Relaxed surfaces of PdSe2O7 (I4/m)

Miller indices refer to the conventional cell with roughly a = 15.1 Å, c = 6.0 Å. A slab's termination, or an adsorbate's site, needn't be the most stable one. Unless it was free, the lattice is the bulk crystal's, which may come from another functional.

A (100) slab (56 O, 8 Pd and 16 Se atoms), relaxed in r2SCAN+rVV10:
80
Lattice="5.8802 0 0 0 14.7691 0 0 0 29.8742" pbc="T T F"
O 0 2.483 7.162
O 0 9.402 7.295
O 2.94 6.028 8.187
Se 0 3.529 8.378
Se 0 9.378 8.889
O 1.372 3.04 9.373
O 4.509 3.04 9.373
O 1.356 10.339 9.379
O 4.524 10.339 9.379
O 0 0.312 9.524
O 0 7.963 9.661
Se 2.94 6.098 9.766
O 2.94 7.804 10.187
O 1.384 12.899 10.396
O 4.496 12.899 10.396
Se 0 13.812 10.463
O 1.562 5.561 10.554
O 4.319 5.561 10.554
Pd 1.477 3.672 11.197
Pd 4.403 3.672 11.197
Pd 1.462 11.05 11.189
Pd 4.418 11.05 11.189
O 1.382 1.778 11.87
O 4.498 1.778 11.87
Se 2.94 8.319 11.922
O 1.554 9.225 12.005
O 4.326 9.225 12.005
O 0 14.314 12.22
Se 0 1.254 12.646
O 2.94 7.049 12.864
O 1.553 4.319 13.127
O 4.328 4.319 13.127
O 1.563 11.856 13.065
O 4.317 11.856 13.065
O 2.94 14.213 13.5
Se 2.94 12.628 13.586
Se 2.94 4.263 14.025
O 0 1.324 14.23
O 2.94 2.529 14.559
O 2.94 9.559 14.583
O 2.94 5.21 15.291
O 2.94 12.24 15.315
O 0 13.445 15.644
Se 2.94 10.506 15.849
Se 2.94 2.141 16.289
O 2.94 0.556 16.374
O 1.553 10.45 16.747
O 4.328 10.45 16.747
O 1.563 2.913 16.809
O 4.317 2.913 16.809
O 2.94 7.72 17.01
Se 0 13.515 17.228
O 0 0.456 17.654
O 1.554 5.544 17.869
O 4.326 5.544 17.869
Se 2.94 6.45 17.952
O 1.382 12.991 18.004
O 4.498 12.991 18.004
Pd 1.462 3.719 18.685
Pd 4.418 3.719 18.685
Pd 1.477 11.097 18.677
Pd 4.403 11.097 18.677
O 1.562 9.208 19.32
O 4.319 9.208 19.32
Se 0 0.957 19.411
O 1.384 1.87 19.478
O 4.496 1.87 19.478
O 2.94 6.965 19.688
Se 2.94 8.671 20.108
O 0 6.806 20.213
O 0 14.457 20.35
O 1.356 4.43 20.495
O 4.524 4.43 20.495
O 1.372 11.729 20.501
O 4.509 11.729 20.501
Se 0 5.391 20.985
Se 0 11.24 21.496
O 2.94 8.741 21.687
O 0 5.367 22.579
O 0 12.286 22.712

A (110) slab (28 O, 4 Pd and 8 Se atoms), relaxed in r2SCAN+rVV10 with the first 18 atoms held:
40
Lattice="5.8802 0 0 2.9401 10.4433 0 0 0 27.2828" pbc="T T F"
Se 5.88 2.748 11.736
O 5.88 6.636 11.675
O 1.384 1.835 11.928
O 4.497 1.835 11.928
O 2.94 4.661 12.529
O 2.94 7.344 12.653
O 4.336 9.622 12.946
O 7.425 9.622 12.946
O 5.88 3.683 13.236
Se 2.94 8.941 13.526
Se 2.94 5.843 13.588
O 4.324 6.035 14.501
O 7.437 6.035 14.501
O 5.88 1.247 14.59
Se 5.88 2.81 14.834
O 2.94 8.697 15.088
O 1.396 3.39 15.515
O 4.485 3.39 15.515
O 2.94 2.108 7.421
Se 2.94 1.835 8.999
O 5.88 6.834 8.952
O 1.573 0.805 9.344
O 4.307 0.805 9.344
Se 5.88 7.584 10.369
O 4.5 8.62 10.352
O 7.261 8.62 10.352
O 5.88 3.78 10.536
Pd 4.42 10.422 11.098
Pd 7.34 10.422 11.098
Pd 4.422 5.241 16.368
Pd 7.339 5.241 16.368
O 4.3 7.011 17.12
O 7.46 7.011 17.12
O 1.37 4.423 18.126
O 4.511 4.423 18.126
Se 2.94 7.356 18.153
O 2.94 8.933 18.425
Se 5.88 4.732 19.159
O 5.88 6.284 19.571
O 5.88 3.582 20.259

A (110) slab (28 O, 4 Pd and 8 Se atoms), relaxed in r2SCAN+rVV10 with the first 18 atoms held:
40
Lattice="5.8802 0 0 2.9401 10.4433 0 0 0 27.2828" pbc="T T F"
Se 5.88 2.748 11.736
O 5.88 6.636 11.675
O 1.384 1.835 11.928
O 4.497 1.835 11.928
O 2.94 4.661 12.529
O 2.94 7.344 12.653
O 4.336 9.622 12.946
O 7.425 9.622 12.946
O 5.88 3.683 13.236
Se 2.94 8.941 13.526
Se 2.94 5.843 13.588
O 4.324 6.035 14.501
O 7.437 6.035 14.501
O 5.88 1.247 14.59
Se 5.88 2.81 14.834
O 2.94 8.697 15.088
O 1.396 3.39 15.515
O 4.485 3.39 15.515
O 2.94 2.006 7.373
O 5.88 6.826 8.948
Se 2.94 1.833 8.966
O 1.577 0.793 9.339
O 4.303 0.793 9.339
O 4.505 8.622 10.339
O 7.255 8.622 10.339
Se 5.88 7.576 10.364
O 5.88 3.782 10.538
Pd 4.429 10.421 11.095
Pd 7.331 10.421 11.095
Pd 4.418 5.244 16.37
Pd 7.343 5.244 16.37
O 4.295 7.015 17.113
O 7.466 7.015 17.113
O 1.366 4.425 18.13
O 4.514 4.425 18.13
Se 2.94 7.349 18.179
O 2.94 8.937 18.388
Se 5.88 4.746 19.159
O 5.88 6.3 19.569
O 5.88 3.6 20.265
